Relaxed crystal structures

Cs6PbF8 (R-3), relaxed in PBE0:
{"group": "R-3", "cell": {"a": 8.657, "c": 17.969}, "sites": [["Cs", "18f", 0.0222, 0.4099, 0.9134], ["Pb", "3a", 0, 0, 0], ["F", "6c", 0, 0, 0.3348], ["F", "18f", 0.0107, 0.2391, 0.0794]]}

PbMgF4 (Cmc21), relaxed in PBE0:
{"group": "Cmc2_1", "cell": {"a": 4.003, "b": 14.663, "c": 5.653}, "sites": [["Pb", "4a", 0, 0.1595, 0], ["Mg", "4a", 0, 0.4164, 0.0411], ["F", "4a", 0, 0.0893, 0.5515], ["F", "4a", 0, 0.2985, 0.2346], ["F", "4a", 0, 0.3346, 0.7623], ["F", "4a", 0, 0.4701, 0.364]]}

Li2PbHfF8 (I-4), relaxed in PBE0:
{"group": "I-4", "cell": {"a": 5.203, "c": 11.151}, "sites": [["Li", "2a", 0, 0, 0], ["Li", "2c", 0, 0.5, 0.25], ["Pb", "2b", 0, 0, 0.5], ["Hf", "2d", 0, 0.5, 0.75], ["F", "8g", 0.1264, 0.2855, 0.9065], ["F", "8g", 0.1887, 0.7886, 0.3102]]}

PbTaF7 (P21/m), relaxed in PBE0:
{"group": "P2_1/m", "cell": {"a": 4.977, "b": 7.368, "c": 6.863, "beta": 94.09}, "sites": [["Pb", "2e", 0.0045, 0.25, 0.319], ["Ta", "2e", 0.4676, 0.25, 0.7806], ["F", "2e", 0.1795, 0.25, 0.9495], ["F", "2e", 0.5956, 0.25, 0.512], ["F", "2e", 0.6524, 0.25, 0.0443], ["F", "4f", 0.1998, 0.0802, 0.6401], ["F", "4f", 0.3311, 0.5301, 0.2152]]}

CsPbLaF6 (P3), relaxed in PBE0:
{"group": "P3", "cell": {"a": 6.867, "c": 3.849}, "sites": [["Cs", "1a", 0, 0, 0], ["Pb", "1b", "1/3", "2/3", 0.1446], ["La", "1c", "2/3", "1/3", 0.5468], ["F", "3d", 0.0605, 0.6702, 0.5326], ["F", "3d", 0.4445, 0.1027, 0.049]]}

CsPbLaF6 (I4mm), relaxed in PBE0:
{"group": "I4mm", "cell": {"a": 4.144, "c": 20.324}, "sites": [["La", "2a", 0, 0, 0], ["Pb", "2a", 0, 0, 0.6636], ["Cs", "2a", 0, 0, 0.3259], ["F", "4b", 0, 0.5, 0.0663], ["F", "4b", 0, 0.5, 0.2221], ["F", "4b", 0, 0.5, 0.4367]]}

CsSrLaF6 (I4mm), relaxed in PBE0:
{"group": "I4mm", "cell": {"a": 4.145, "c": 19.966}, "sites": [["La", "2a", 0, 0, 0], ["Sr", "2a", 0, 0, 0.6598], ["Cs", "2a", 0, 0, 0.3178], ["F", "4b", 0, 0.5, 0.0707], ["F", "4b", 0, 0.5, 0.2181], ["F", "4b", 0, 0.5, 0.4388]]}

CsSrLaF6 (P-6), relaxed in PBE0:
{"group": "P-6", "cell": {"a": 6.762, "c": 3.813}, "sites": [["Cs", "1a", 0, 0, 0], ["Sr", "1c", "1/3", "2/3", 0], ["La", "1f", "2/3", "1/3", 0.5], ["F", "3j", 0.4448, 0.0942, 0], ["F", "3k", 0.0696, 0.6737, 0.5]]}

Li2PbF6 (P-31m), relaxed in PBE0:
{"group": "P-31m", "cell": {"a": 5.042, "c": 4.684}, "sites": [["Li", "2c", "1/3", "2/3", 0], ["Pb", "1b", 0, 0, 0.5], ["F", "6k", 0.3329, 0, 0.2408]]}
